Relaxed surfaces of MoTi4TeHB2 (C2/m)

Miller indices refer to the conventional cell with roughly a = 8.7 Å, b = 8.7 Å, c = 7.4 Å, beta = 126.4°. A slab's termination, or an adsorbate's site, needn't be the most stable one. Unless it was free, the lattice is the bulk crystal's, which may come from another functional.

A (001) slab (8 B, 4 H, 4 Mo, 4 Te and 16 Ti atoms), relaxed in r2SCAN:
36
Lattice="6.2019 0 0 0.0355 6.2018 0 0 0 26.4214" pbc="T T F"
Te 3.127 0.164 7.237
H 3.846 3.55 7.805
Ti 1.085 1.161 8.821
Ti 2.142 4.179 8.781
Ti 5.079 4.967 8.757
Mo 4.249 2.122 8.927
B 5.538 0.656 10.249
B 0.714 5.514 10.173
B 2.4 2.407 10.26
Ti 0.051 3.106 10.299
Ti 3.146 6.201 10.254
B 3.852 3.84 10.354
Ti 1.052 1.008 11.77
Ti 4.145 2.057 11.778
Mo 2.099 4.137 11.767
Ti 5.223 5.183 11.806
Te 3.123 0.017 13.213
H 3.083 3.119 13.162
Te 6.209 3.072 13.208
H 0.082 6.172 13.259
Ti 5.187 1.032 14.643
Ti 4.144 4.108 14.616
Ti 2.079 2.081 14.652
Mo 1.066 5.155 14.654
B 5.516 5.452 16.068
Ti 3.115 6.185 16.122
B 0.73 0.683 16.161
B 3.794 2.433 16.172
Ti 0.019 3.09 16.167
B 2.451 3.777 16.248
Mo 5.083 0.968 17.495
Ti 2.045 1.928 17.6
Ti 1.024 5.112 17.641
Ti 4.288 4.324 17.664
H 5.521 5.741 18.617
Te 6.205 2.925 19.185

A (13-1) slab (16 B, 8 H, 8 Mo, 8 Te and 32 Ti atoms), relaxed in r2SCAN with the first 28 atoms held:
72
Lattice="7.309 0 0 -0.5297 11.4013 0 0 0 25.2197" pbc="T T F"
Ti 0.354 1.894 10.616
H 2.332 1.562 10.755
Te 5.738 7.329 10.758
Ti 5.909 4.637 11.042
Ti 3.296 8.448 11.069
Mo 5.248 0.246 11.305
Ti 3.39 5.701 11.408
Mo 1.531 11.155 11.511
Ti 3.484 2.953 11.746
Ti 0.871 6.764 11.773
Te 1.042 4.072 12.058
H 4.447 9.839 12.061
Ti 6.425 9.508 12.199
B 0 0.405 12.376
B 1.483 8.885 12.46
Ti 6.003 2.466 12.76
B 4.696 4.527 13.145
B 2.683 7.448 13.061
Ti 5.05 6.825 13.321
Te 3.655 0.859 13.463
H -0.281 6.493 13.46
Ti 3.296 9.568 13.747
Ti 1.212 1.979 13.774
Mo 2.635 5.178 14.01
Ti 0.777 10.632 14.113
Mo 6.757 4.685 14.216
Ti 6.097 0.295 14.478
Ti 0.871 7.884 14.451
Ti 3.406 4.235 7.488
Te 0.965 2.27 7.733
H 4.402 7.848 7.925
B 0.24 8.788 7.922
Ti 2.428 8.231 7.951
B 2.087 6.098 8.107
Ti 5.917 3.668 8.448
Ti 0.553 10.952 8.421
Mo 0.107 6.759 8.653
Ti 5.947 0.816 8.751
Mo 4.177 6.169 8.834
Ti 5.636 9.312 8.953
Te 3.175 10.591 9.106
Ti 3.395 1.911 9.162
H -0.201 4.896 9.331
Ti 1.721 4.471 9.516
B 4.086 3.965 9.771
B 2.116 6.85 9.771
Ti 0.82 8.934 10.139
B 5.299 2.528 10.341
B 6.733 10.981 10.402
H 2.381 3.367 14.766
Te 5.739 9.015 14.759
Ti 4.343 3.025 14.97
B 4.743 5.346 15.11
B 6.713 2.398 15.179
Ti 3.358 7.39 15.377
B 0.588 0.964 15.67
B 2.084 9.454 15.727
Ti 2.881 0.444 16.09
H 4.868 0.087 16.24
Ti 1.317 3.001 16.363
Te 1.002 5.721 16.418
Ti 5.861 7.027 16.565
Mo 0.064 10.176 16.624
Ti 6.053 4.109 16.739
Mo 4.071 9.593 16.844
Ti 6.179 1.25 17.078
Ti 3.63 5.394 17.113
B 2.087 10.149 17.382
B 3.954 7.572 17.579
Ti 1.75 8.064 17.56
H -0.198 8.531 17.593
Te 3.788 2.668 17.791

A (42-1) slab (24 B, 12 H, 12 Mo, 12 Te and 48 Ti atoms), relaxed in r2SCAN:
108
Lattice="7.3273 0 0 -3.225 16.5711 0 0 0 25.8148" pbc="T T F"
Te 0.878 4.064 7.028
Ti 3.923 7.849 7.634
Mo 5.691 5.26 7.711
B -2.477 15.842 8.037
Ti -0.291 15.244 8.121
Ti 1.052 1.502 8.216
Ti 5.935 2.726 8.245
H -0.443 6.722 8.157
H 1.826 15.035 8.222
Ti 0.961 10.934 8.315
Ti 3.399 3.967 8.431
Ti 1.609 6.578 8.429
B 2.093 8.863 8.422
B -0.508 13.162 8.626
Te 3.679 1.192 8.938
B 3.899 6.082 8.891
Te -1.615 9.462 8.922
Ti -2.602 13.791 8.959
Mo 3.032 16.51 9.02
Mo 3.186 10.617 9.402
Ti 1.545 13.345 9.361
B 5.297 4.518 9.726
Ti 0.334 4.068 9.887
Ti 5.857 6.801 9.865
H 4.397 12.071 9.974
H 2.346 3.84 10.108
B -0.556 14.135 10.131
B -0.024 1.801 10.208
Ti 3.334 7.916 10.181
Ti -1.845 16.245 10.189
Ti 0.791 9.1 10.333
Ti -0.895 11.801 10.283
B 1.404 11.308 10.623
Ti 5.202 2.478 10.89
Mo 3.427 5.269 10.927
Te 0.959 6.477 11.032
Ti 2.09 2.106 11.15
Te 3.119 14.708 11.053
Mo 0.616 15.913 11.205
B 2.68 9.881 11.505
Ti 5.042 9.371 11.761
Ti 3.27 12.113 11.785
H 4.957 0.778 11.94
B -0.028 2.831 11.867
Ti 5.989 4.946 11.984
H -0.292 9.139 12
Ti 0.752 13.231 12.013
Ti 6.984 0.534 12.133
B 4.696 7.088 12.089
Ti -1.783 14.372 12.189
B 2.001 0.04 12.47
Ti 2.606 7.809 12.767
Mo 0.859 10.601 12.773
Te 3.686 3.436 12.933
Te -1.626 11.779 12.882
Mo 1.202 4.614 13.042
Ti -0.545 7.406 13.048
B 0.06 15.175 13.345
Ti 3.844 0.843 13.625
B 4.692 8.127 13.726
Ti 2.404 14.681 13.681
Ti 1.308 1.984 13.802
H 2.353 6.076 13.815
Ti 3.399 10.269 13.831
B 2.088 12.384 13.948
H 4.431 14.437 13.875
Ti 6.118 3.102 14.03
Ti 4.346 5.844 14.054
B -0.619 5.334 14.309
Mo -1.78 15.873 14.61
Ti -0.03 13.109 14.665
Te 6.269 0.507 14.762
Te 1.102 8.738 14.783
Mo -1.366 9.946 14.888
Ti 4.186 12.737 14.925
B 0.657 3.907 15.191
Ti 2.956 3.414 15.532
Ti 1.27 6.115 15.482
Ti -1.273 7.299 15.634
B 2.085 13.414 15.606
Ti 0.681 15.542 15.625
B 2.617 1.08 15.684
H -0.286 11.375 15.707
H 4.991 3.144 15.841
Ti 3.531 8.414 15.95
Ti 1.726 11.147 15.927
B 4.091 10.697 16.089
Mo 6.202 4.598 16.413
Ti 0.515 1.87 16.454
Mo 3.131 15.277 16.795
Ti 4.662 1.424 16.856
Te 3.676 5.753 16.893
B 5.489 9.133 16.923
Te -1.618 14.023 16.877
B 2.569 2.053 17.188
B -0.032 6.352 17.393
Ti 0.451 8.637 17.385
Ti -1.338 11.248 17.384
Ti 1.1 4.281 17.5
H 0.234 0.18 17.593
Ti 3.453 12.489 17.57
Ti 1.009 13.714 17.598
H 2.503 8.493 17.658
Ti -0.873 16.542 17.694
B 1.313 15.944 17.778
Mo 3.697 9.955 18.104
Ti 5.465 7.366 18.18
Te 1.182 11.151 18.787

A (001) slab (8 B, 4 H, 4 Mo, 4 Te and 16 Ti atoms), relaxed in r2SCAN:
36
Lattice="6.2019 0 0 0.0355 6.2018 0 0 0 26.5186" pbc="T T F"
Te 3.312 0.046 7.277
H 0.602 5.443 7.862
Ti 1.126 1.016 8.83
Ti 1.931 4.271 8.79
Ti 5.23 4.971 8.851
Mo 4.257 2.03 8.999
B 5.556 0.647 10.308
B 2.412 2.423 10.253
Ti 0.051 3.066 10.348
B 3.796 3.814 10.297
Ti 3.167 6.194 10.297
B 0.749 5.49 10.373
Ti 1.062 1.015 11.845
Ti 4.139 2.059 11.809
Mo 2.113 4.118 11.824
Ti 5.207 5.165 11.85
H 3.103 3.112 13.224
Te 3.132 0.016 13.262
Te 6.2 3.074 13.256
H 0.062 6.179 13.294
Ti 5.193 1.031 14.71
Ti 2.068 2.074 14.673
Ti 4.16 4.126 14.668
Mo 1.052 5.173 14.695
B 2.416 3.801 16.145
Ti 3.079 0.023 16.171
B 3.776 2.443 16.211
Ti 6.2 3.097 16.221
B 5.572 5.477 16.221
B 0.718 0.666 16.265
Mo 5.075 1.06 17.519
Ti 2.004 2.074 17.689
Ti 4.138 4.32 17.668
Ti 1.234 5.021 17.728
H 2.564 3.849 18.657
Te 6.02 3.044 19.241

A (42-3) slab (24 B, 12 H, 12 Mo, 12 Te and 48 Ti atoms), relaxed in r2SCAN:
108
Lattice="7.3273 0 0 3.2379 16.563 0 0 0 25.8685" pbc="T T F"
Te 4.125 12.524 7.09
Ti 7.038 8.543 7.613
Ti 8.847 11.276 7.663
B 0.805 0.679 8.039
Ti 2.953 1.367 8.139
H 4.969 1.655 8.226
H 2.739 9.906 8.333
Ti 9.186 13.873 8.286
Mo 4.298 15.135 8.309
Ti 4.029 5.695 8.386
Ti 4.916 10.045 8.444
B 5.269 7.686 8.464
Mo 6.68 12.638 8.615
B 2.687 3.441 8.674
B 7.108 10.404 8.806
Te 1.594 7.111 8.942
Te 6.944 15.415 8.94
Ti 6.169 0.079 9.01
Ti 0.604 2.767 8.993
Ti 4.757 3.28 9.392
Ti 6.463 5.892 9.409
B 8.62 12.092 9.754
Mo 9.058 9.771 9.924
Ti 3.568 12.516 9.918
H 7.615 4.444 10.101
H 5.523 12.779 10.147
Ti 1.334 0.365 10.228
B 2.674 2.43 10.159
Ti 6.575 8.608 10.182
B 3.189 14.82 10.22
Ti 2.274 4.769 10.347
Mo 4.018 7.446 10.361
B 4.627 5.262 10.654
Ti 6.699 11.319 10.879
Ti 8.428 14.101 10.922
Te 6.296 1.825 11.051
Te 4.245 10.123 11.062
Ti 3.859 0.62 11.217
Ti 5.331 14.504 11.166
B 5.907 6.69 11.533
Mo 6.469 4.455 11.827
Ti 8.281 7.206 11.778
B 3.233 13.729 11.894
Ti 3.964 3.329 12.046
H 2.919 7.478 12.005
Ti 9.238 11.615 12.007
H 8.196 15.753 12.022
B 7.901 9.489 12.135
Mo 1.443 2.216 12.199
Ti 10.196 16.028 12.182
B 5.251 16.542 12.504
Ti 4.069 5.995 12.795
Ti 5.826 8.743 12.801
Te 6.889 13.079 12.908
Te 1.622 4.845 12.961
Ti 2.685 9.181 13.068
Ti 4.442 11.929 13.073
B 3.26 1.382 13.365
Ti 5.642 1.896 13.686
B 7.937 8.435 13.734
Mo 7.068 15.708 13.67
H 7.642 2.171 13.846
Ti 4.547 14.595 13.822
Ti 6.6 6.309 13.862
H 5.592 10.446 13.863
B 5.278 4.195 13.974
Mo 9.369 13.469 14.042
Ti 7.557 10.718 14.09
B 2.604 11.234 14.335
Ti 1.414 0.741 14.652
Ti 3.18 3.42 14.702
Te 4.265 7.801 14.807
Te 9.542 16.099 14.818
Ti 7.411 3.823 14.946
Ti 1.812 6.604 14.99
B 3.884 12.662 15.215
Mo 4.493 10.477 15.507
Ti 6.236 13.155 15.521
Ti 3.939 0.996 15.641
B 5.322 3.103 15.648
H 2.988 5.145 15.721
Ti 1.936 9.316 15.687
B 5.837 15.494 15.709
H 8.223 13.48 15.767
Mo 6.78 8.152 15.945
Ti 4.943 5.407 15.95
B 7.218 5.832 16.114
Ti 9.375 12.032 16.46
Ti 3.754 14.644 16.477
Ti 6.432 1.282 16.858
Te 1.567 2.509 16.928
Te 6.917 10.813 16.926
Ti 7.907 15.157 16.876
B 8.73 7.519 17.062
B 5.823 14.483 17.195
Mo 1.831 5.285 17.253
Ti 3.595 7.879 17.425
B 3.241 10.238 17.405
H 5.771 8.017 17.535
Ti 4.482 12.229 17.483
Mo 4.213 2.788 17.56
Ti 6.652 4.051 17.582
H 3.542 16.268 17.643
Ti 5.558 16.557 17.729
B 4.468 0.682 17.829
Ti 6.991 6.647 18.205
Ti 8.8 9.381 18.256
Te 4.386 5.4 18.779

A (12-1) slab (24 B, 12 H, 12 Mo, 12 Te and 48 Ti atoms), relaxed in r2SCAN:
108
Lattice="7.309 0 0 -3.1426 16.5551 0 0 0 25.8292" pbc="T T F"
Te 2.919 12.275 7.019
Ti 0.415 13.664 7.555
Mo -1.337 16.045 7.738
B 2.849 7.45 8.047
Ti 3.124 9.668 8.124
H -0.295 6.536 8.207
Ti 5.04 6.921 8.154
Ti 6.125 2.84 8.336
Ti 0.676 11.019 8.311
H 1.722 14.863 8.269
B 0.095 0.595 8.403
Ti 3.907 14.774 8.383
Ti -1.924 12.184 8.493
B 4.731 4.847 8.657
Te -1.56 9.456 8.845
Te 3.7 1.166 8.912
Ti 0.916 8.147 8.958
B -1.17 14.237 9
Mo 2.737 5.568 9.109
Ti 1.234 2.383 9.327
Mo -0.511 5.033 9.385
B -0.005 12.929 9.637
Ti 2.401 12.352 9.878
Ti 0.66 15.147 9.936
H 2.389 3.823 10.036
B 2.001 10.035 10.1
H 4.351 12.056 10.14
B 4.75 5.865 10.19
Ti 3.419 7.972 10.196
Ti -1.855 16.223 10.191
Ti 6.076 0.847 10.3
Ti 4.359 3.515 10.331
B 6.734 3.002 10.655
Mo -0.047 10.82 10.849
Ti -1.822 13.563 10.979
Te 3.097 14.752 10.994
Te 1.058 6.484 11.089
Mo 4.111 10.372 11.129
Ti -1.393 7.694 11.173
B 0.621 1.691 11.466
Ti 2.997 1.117 11.75
Ti 1.247 3.876 11.801
H -0.279 9.186 11.912
B 2.04 11.189 11.902
H 4.949 0.812 11.994
Ti 6.037 4.987 12.035
Ti 0.753 13.268 11.982
Ti 1.695 8.885 12.122
B -0.536 15.388 12.088
Ti 3.494 6.094 12.19
B 4.086 8.299 12.504
Ti 6.116 2.319 12.784
Mo -2.608 16.142 12.789
Te 3.677 3.499 12.907
Te -1.594 11.789 12.922
Ti 3.276 12.968 13.045
Mo 1.549 15.701 13.04
B 5.306 6.988 13.325
Ti -1.411 9.193 13.639
Ti 0.389 6.403 13.707
B -0.524 16.455 13.741
Ti 1.33 2.019 13.847
Ti 3.356 10.301 13.794
H 4.444 14.476 13.835
B 0.043 4.099 13.927
H 2.362 6.101 13.917
Ti 0.836 11.412 14.028
Ti -0.913 14.17 14.08
B 1.462 13.596 14.363
Mo 5.281 4.916 14.7
Ti 3.476 7.593 14.656
Te 1.025 8.804 14.74
Te 6.295 0.536 14.835
Ti 3.905 1.724 14.85
Mo 2.13 4.468 14.98
B 2.658 12.286 15.174
Ti 5.033 11.772 15.499
Ti 3.317 14.44 15.529
Ti -1.336 7.315 15.633
B 4.642 9.422 15.639
Ti 0.796 15.619 15.638
H 5.041 3.232 15.69
B 0.082 5.252 15.729
H -0.306 11.465 15.794
Ti 1.424 0.14 15.893
Ti -0.317 2.936 15.951
B 2.088 2.358 16.192
Mo 2.594 10.254 16.444
Ti 0.849 12.905 16.502
Mo -0.654 9.72 16.72
B 3.253 1.051 16.83
Ti 1.167 7.141 16.871
Te -1.617 14.121 16.918
Te 3.644 5.832 16.984
B 4.661 10.44 17.173
Ti 4.007 3.104 17.336
Ti 5.485 0.514 17.446
B 1.988 14.692 17.426
Ti 1.407 4.268 17.518
Ti 3.267 12.447 17.494
H 0.362 0.424 17.561
H 2.378 8.751 17.622
Ti -1.041 5.619 17.706
Ti 4.352 8.367 17.676
B -0.765 7.837 17.782
Mo 0.278 15.797 18.091
Ti 1.669 1.623 18.274
Te 6.473 3.013 18.811

A (31-2) slab (16 B, 8 H, 8 Mo, 8 Te and 32 Ti atoms), relaxed in r2SCAN with the first 28 atoms held:
72
Lattice="7.3273 0 0 0.595 11.4208 0 0 0 25.1534" pbc="T T F"
Ti 2.982 1.338 10.592
H 5.022 1.613 10.67
Te 1.6 7.314 10.708
Mo 1.788 10.04 11.038
Ti 6.489 6.209 11.066
Ti 0.555 3.016 11.3
Ti 6.601 8.96 11.391
Ti 4.725 3.483 11.481
Ti 6.118 0.29 11.715
Mo 4.086 7.88 11.743
H 0.257 4.886 12.111
Te 4.274 10.606 12.073
Ti 2.297 5.161 12.189
B 2.651 2.865 12.295
B 4.65 5.724 12.416
Ti 1.318 0.789 12.737
B 5.909 7.274 13.059
B 0.58 10.133 13.179
Ti 0.934 7.837 13.285
Te 6.285 2.393 13.402
H 2.974 8.112 13.364
Mo 6.473 5.118 13.731
Ti 3.846 1.288 13.76
Ti 5.834 9.515 13.994
Ti 3.958 4.038 14.084
Ti 2.677 9.982 14.174
Mo 1.443 2.959 14.437
Ti 4.07 6.789 14.408
Ti 6.553 10.598 7.526
Te 3.578 0.951 7.733
B 3.454 5.702 7.912
Ti 5.593 6.381 7.905
H 7.624 6.668 7.918
B 5.344 8.536 8.077
Ti 3.258 7.905 8.5
Ti 1.821 10.973 8.515
Mo 3.725 3.664 8.551
Ti 1.269 2.381 8.669
Ti 7.425 8.458 8.806
Ti 1.495 5.276 8.95
Te 6.379 4.049 9.148
Mo 6.072 1.283 9.163
H 2.987 9.701 9.36
Ti 4.904 10.135 9.515
B 5.312 7.776 9.699
B 7.253 10.593 9.741
Ti 3.982 5.742 10.126
B 0.664 0.808 10.376
B 2.589 3.655 10.445
Te 1.635 5.676 14.785
H 5.611 11.368 14.752
Ti 6.995 0.25 14.95
B 0.638 9.355 15.023
B 1.987 0.804 15.093
Ti 6.592 7.267 15.342
B 3.247 2.346 15.653
B 5.258 5.244 15.737
Ti 5.556 2.832 16.082
H 0.22 3.204 16.2
Mo 3.887 0.287 16.254
Te 4.197 8.955 16.31
Ti 1.742 7.744 16.504
Ti 3.218 4.501 16.678
Ti 1.969 10.625 16.781
Ti 7.335 5.073 16.927
Mo 6.848 9.326 16.944
Ti 1.46 1.949 17.019
B 5.287 4.569 17.346
H 2.961 6.298 17.562
Ti 4.975 6.649 17.564
B 7.116 7.292 17.552
Te 6.352 0.62 17.74

A (130) slab (16 B, 8 H, 8 Mo, 8 Te and 32 Ti atoms), relaxed in r2SCAN with the first 28 atoms held:
72
Lattice="7.3155 0 0 0.5357 11.3927 0 0 0 25.2112" pbc="T T F"
Mo 0.867 9.5 10.615
Te 6.275 4.092 10.705
H 2.823 9.775 10.73
Ti 6.454 6.768 11.045
Ti 3.837 2.96 11.072
Ti 5.783 11.167 11.312
Ti 3.926 5.696 11.407
Ti 2.068 0.226 11.502
Ti 4.014 8.433 11.742
Ti 1.397 4.624 11.769
H 5.029 1.618 12.084
Te 1.576 7.301 12.11
Mo 6.985 1.893 12.199
B 0.536 10.988 12.375
B 2.041 2.497 12.452
Ti 6.543 8.928 12.759
B 3.193 3.967 13.067
B 5.234 6.868 13.144
Mo 5.565 4.57 13.32
H 7.521 4.845 13.435
Te 4.193 10.555 13.409
Ti 3.837 1.839 13.75
Ti 1.756 9.423 13.777
Ti 3.166 6.237 14.017
Ti 1.309 0.767 14.112
Ti 7.302 6.689 14.206
Ti 1.397 3.504 14.447
Ti 6.631 11.088 14.473
Ti 3.774 7.252 7.514
Te 1.493 9.13 7.691
B 0.793 2.576 7.921
H 4.887 3.414 7.889
Mo 2.871 3.141 8.071
B 2.681 5.253 8.085
Ti 6.425 7.722 8.435
Ti 1.146 0.412 8.465
Ti 0.587 4.715 8.559
Ti 6.571 10.524 8.734
Ti 4.774 5.201 8.803
Ti 6.186 2.09 8.897
Te 3.764 0.775 9.149
Ti 3.93 9.483 9.167
H 0.373 6.519 9.335
Mo 2.285 6.873 9.509
B 2.641 4.556 9.779
B 4.644 7.407 9.76
Ti 1.323 2.487 10.149
B 5.815 8.886 10.341
B 7.286 0.436 10.416
Te 6.283 2.369 14.834
H 2.942 8.078 14.819
Mo 4.902 8.339 14.979
B 5.266 6.026 15.108
B 7.271 8.968 15.155
Ti 3.923 3.983 15.366
B 2.61 1.931 15.721
B 1.085 10.425 15.678
Mo 3.452 11.004 16.03
H 5.364 11.3 16.201
Te 1.478 5.72 16.383
Ti 1.833 8.471 16.415
Ti 6.367 4.382 16.629
Ti 0.55 1.176 16.714
Ti 6.507 7.348 16.775
Ti 4.68 1.745 16.932
Ti 4.097 6.064 17.068
Ti 6.649 10.095 17.076
B 2.622 1.235 17.386
Mo 2.353 3.315 17.423
H 0.374 2.977 17.634
B 4.433 3.886 17.591
Te 4.266 8.78 17.81

A (120) slab (24 B, 12 H, 12 Mo, 12 Te and 48 Ti atoms), relaxed in r2SCAN:
108
Lattice="7.3155 0 0 3.1527 16.5447 0 0 0 25.923" pbc="T T F"
Te 3.546 3.543 7.088
Ti 1.12 2.218 7.646
Ti 9.557 16.435 7.596
B 3.416 8.398 8.081
Ti 3.742 6.16 8.245
H 7.504 9.25 8.192
H 2.406 0.915 8.322
Ti 1.329 4.846 8.33
Mo 5.497 8.946 8.329
Ti 6.504 13.156 8.409
Ti 5.987 3.643 8.501
B 7.851 15.346 8.473
Mo 4.416 1.076 8.576
B 5.304 11.03 8.68
Te 6.369 6.387 8.908
Te 4.155 14.788 8.919
B 6.751 1.643 8.998
Ti 8.789 7.775 8.95
Ti 3.213 10.417 9.056
Ti 7.374 10.848 9.398
Ti 8.993 13.569 9.351
B 7.867 2.983 9.7
Ti 1.232 0.756 9.996
Mo 2.922 3.6 9.952
H 4.888 3.818 10.14
H 2.952 12.115 10.057
B 2.567 5.897 10.192
Ti 9.155 16.218 10.232
Ti 3.928 7.962 10.261
B 5.263 10.071 10.25
Mo 4.91 12.386 10.336
Ti 6.566 15.099 10.378
B 7.259 12.905 10.686
Ti 7.813 5.096 10.926
Ti 6.062 2.329 11.007
Te 3.634 1.16 11.136
Te 8.913 9.459 11.067
Ti 4.696 5.527 11.168
Ti 6.462 8.236 11.202
B 8.418 14.246 11.509
Ti 9.083 12.055 11.823
Mo 3.493 14.802 11.813
Ti 1.299 2.657 12.048
B 2.597 4.748 11.961
H 7.622 6.772 11.983
H 5.42 15.049 12.023
B 7.31 0.552 12.127
Ti 6.562 10.925 12.076
Mo 2.256 7.048 12.185
Ti 4.005 9.809 12.254
B 4.655 7.601 12.546
Ti 6.638 13.562 12.827
Ti 8.39 16.337 12.828
Te 6.274 4.158 12.935
Te 4.194 12.386 12.988
Ti 2.078 0.208 13.095
Ti 3.83 2.982 13.096
B 5.813 8.944 13.377
Ti 6.463 6.735 13.669
Mo 8.212 9.496 13.738
Ti 3.906 5.62 13.847
B 3.158 15.992 13.796
H 5.049 1.496 13.9
H 2.846 9.772 13.94
Ti 9.169 13.888 13.875
B 7.871 11.797 13.962
Mo 6.976 1.743 14.11
Ti 1.386 4.49 14.1
B 2.05 2.298 14.414
Ti 4.007 8.309 14.721
Ti 5.773 11.017 14.756
Te 6.835 15.385 14.787
Te 1.555 7.086 14.856
Ti 4.407 14.215 14.916
Ti 2.655 11.449 14.997
B 3.21 3.64 15.237
Ti 3.903 1.446 15.545
Mo 5.558 4.159 15.587
Ti 1.314 0.327 15.691
B 5.205 6.473 15.673
Ti 6.541 8.583 15.663
B 7.901 10.648 15.731
H 5.58 12.727 15.783
H 7.516 4.43 15.866
Ti 9.237 15.788 15.927
Mo 7.546 12.944 15.972
B 2.601 13.561 16.223
Ti 3.094 5.697 16.525
Ti 1.475 2.976 16.572
Ti 7.255 6.127 16.867
B 3.717 14.901 16.925
Te 6.313 1.757 17.004
Ti 1.679 8.769 16.973
Te 4.1 10.158 17.015
B 5.164 5.515 17.243
Mo 6.052 15.469 17.347
B 2.618 1.198 17.45
Ti 4.481 12.901 17.422
Ti 3.964 3.389 17.514
Mo 4.971 7.599 17.594
Ti 9.139 11.699 17.593
H 8.063 15.63 17.601
H 2.964 7.294 17.731
Ti 6.726 10.385 17.678
B 7.052 8.146 17.842
Ti 0.911 0.11 18.327
Ti 9.348 14.327 18.277
Te 6.922 13.002 18.835

A (110) slab (16 B, 8 H, 8 Mo, 8 Te and 32 Ti atoms), relaxed in r2SCAN:
72
Lattice="6.2019 0 0 0.028 13.2645 0 0 0 25.6606" pbc="T T F"
Ti 0.267 11.929 7.459
Ti 4.165 0.166 7.688
Ti 1.268 6.83 7.812
B 5.59 5.684 8.202
B 2.329 12.265 8.238
Te 3.111 2.596 8.407
Te 0.04 9.205 8.463
Mo 0.961 0.776 8.58
H 0.017 2.454 8.607
Mo 4.172 7.306 8.615
H 3.13 8.948 8.584
Ti 4.06 10.975 8.879
Ti 1.012 4.361 8.954
B 5.454 12.819 9.442
B 2.366 6.275 9.613
Ti 4.086 4.844 9.764
Ti 0.994 11.409 9.956
Ti 3.158 13.259 10.142
Ti 5.178 1.796 10.205
Ti 0.052 6.636 10.181
Ti 2.11 8.442 10.248
B 0.748 0.349 10.775
B 3.845 6.963 10.808
Ti 2.099 2.323 11.161
Ti 5.224 8.936 11.182
Te 6.16 4.02 11.391
H 3.108 4.083 11.41
Te 3.115 10.642 11.415
H 6.188 10.676 11.487
Mo 5.211 12.389 11.714
Mo 2.105 5.739 11.75
B 3.809 1.145 12.202
B 0.738 7.767 12.246
Ti 2.123 12.891 12.634
Ti 5.23 6.246 12.662
Ti 0.006 1.458 12.809
Ti 3.144 8.078 12.852
Ti 4.122 3.289 12.998
Ti 1.055 9.909 13.027
B 2.413 1.768 13.415
B 5.543 8.39 13.459
Mo 1.046 3.796 13.91
Mo 4.17 10.411 13.946
H 3.193 12.124 14.173
Te 0.064 12.158 14.246
H 0.042 5.452 14.25
Te 3.192 5.515 14.27
Ti 4.129 0.6 14.478
Ti 1.051 7.212 14.499
B 5.507 2.572 14.852
B 2.402 9.187 14.885
Ti 1.04 1.093 15.413
Ti 3.099 2.9 15.48
Ti 4.174 7.74 15.456
Ti 0.02 9.541 15.518
Ti 2.184 11.39 15.705
Ti 5.266 4.691 15.897
B 0.785 3.261 16.048
B 3.927 9.98 16.218
Ti 2.138 5.174 16.707
Ti 5.32 11.825 16.782
Mo 5.18 2.229 17.046
H 0.02 0.587 17.077
H 3.133 7.082 17.053
Mo 2.189 8.759 17.081
Te 3.111 0.331 17.198
Te 0.039 6.939 17.253
B 0.849 10.535 17.423
B 3.762 3.851 17.459
Ti 1.882 2.705 17.849
Ti 5.187 9.369 17.973
Ti 2.911 10.87 18.202

A (010) slab (12 B, 6 H, 6 Mo, 6 Te and 24 Ti atoms), relaxed in r2SCAN with the first 18 atoms held:
54
Lattice="7.309 0 0 2.0832 7.0126 0 0 0 27.1749" pbc="T T F"
Te 3.655 0 11.748
Ti 6.003 1.753 11.776
Te 1.042 3.506 11.805
Ti 3.39 5.259 11.776
Ti 3.484 2.594 12.524
Ti 5.909 4.419 12.524
B 0 0 12.926
Mo 5.248 0.267 13.975
H 2.332 1.693 13.975
Ti 7.663 2.052 13.975
B 5.296 2.727 13.975
B 4.096 4.285 13.975
Ti 1.729 4.96 13.975
H 7.06 5.32 13.975
Mo 4.144 6.745 13.975
B 0 0 15.025
Ti 3.484 2.594 15.427
Ti 5.909 4.419 15.427
Te 3.655 0 7.093
Te 1.042 3.506 7.083
Ti 5.986 1.93 7.548
Ti 3.406 5.083 7.548
Ti 1.223 0.901 8.187
Ti 8.169 6.111 8.187
B 4.696 3.506 8.812
B 6.685 0.812 9.538
Ti 4.341 1.409 9.538
H 2.392 1.824 9.525
H 7 5.188 9.525
Ti 5.051 5.603 9.538
B 2.708 6.201 9.538
Mo 6.797 3.216 9.556
Mo 2.595 3.797 9.556
B 4.696 3.506 10.644
Ti 1.22 0.921 10.993
Ti 8.172 6.091 10.993
Te 1.042 3.506 16.141
Te 3.655 0 16.237
Ti 6 1.751 16.183
Ti 3.392 5.262 16.183
Ti 1.235 0.934 16.941
Ti 8.157 6.079 16.941
B 4.696 3.506 17.243
H 2.547 1.901 18.345
H 6.846 5.111 18.345
B 6.727 0.699 18.386
Mo 6.757 3.191 18.363
Mo 2.635 3.822 18.363
B 2.665 6.313 18.386
Ti 4.458 1.413 18.472
Ti 4.934 5.6 18.472
B 4.696 3.506 19.028
Ti 1.223 1.378 19.547
Ti 8.169 5.635 19.547
